Relaxed structures: Fm-3m Na2O(111) on Fd-3m Si(111)

1 cell of Na2O(111) on 1 of Si(111), with [01-1] along [10-1]; the film is strained by −0.5% and −0.5% in the plane and +0.5% along its normal. The learned potential PET-MAD placed the film on the substrate, for up to three pairs of terminations. DFT then relaxed up to 6 Å on each side of the interface, with the rest of the substrate held and the rest of the film rigid, and the same atoms of each slab alone.

The interface (1 H, 12 Na, 6 O and 16 Si atoms), relaxed in r2SCAN+rVV10:
35
Lattice="3.8403 0 0 -1.9202 3.3258 0 0 0 57.6" pbc="T T F"
H 0.012 0.006 6.731
Si 0.009 0.004 8.225
Si 1.928 1.111 8.981
Si 1.929 1.112 11.33
Si 0.01 2.22 12.11
Si 0 2.217 14.456
Si 0 0 15.24
Si 0 0 17.592
Si 1.92 1.109 18.376
Si 1.92 1.109 20.727
Si 0 2.217 21.511
Si 0 2.217 23.863
Si 0 0 24.647
Si -1.917 3.323 27.01
Si 1.922 1.107 27.788
Si 1.907 1.113 30.163
Si -0.016 2.223 30.857
Na 3.823 0.008 33.239
O 1.902 1.117 34.204
Na -0.018 2.226 34.921
Na 1.899 1.119 36.554
O -0.02 2.229 37.35
Na 3.82 0.012 38.143
Na -0.021 2.23 39.734
O 3.82 0.013 40.526
Na 1.899 1.122 41.319
Na 3.82 0.013 42.904
O 1.899 1.122 43.696
Na -0.021 2.23 44.488
Na 1.899 1.122 46.073
O -0.018 2.232 46.863
Na 3.822 0.012 47.649
Na -0.017 2.235 49.227
O 3.823 0.017 50.038
Na 1.906 1.124 50.867

The strained slab of Fm-3m Na2O(111) alone (12 Na and 6 O atoms), relaxed in r2SCAN+rVV10:
18
Lattice="3.8403 0 0 -1.9202 3.3258 0 0 0 30.72" pbc="T T F"
Na 3.822 0.021 6.598
O 1.901 1.13 7.42
Na -0.019 2.239 8.214
Na 1.899 1.13 9.797
O -0.021 2.239 10.599
Na 3.819 0.023 11.393
Na -0.023 2.24 12.976
O 3.818 0.023 13.768
Na 1.897 1.131 14.561
Na 3.818 0.023 16.145
O 1.897 1.131 16.938
Na -0.023 2.24 17.73
Na 1.897 1.131 19.315
O -0.02 2.242 20.105
Na 3.82 0.022 20.891
Na -0.019 2.245 22.469
O 3.821 0.027 23.28
Na 1.904 1.134 24.109
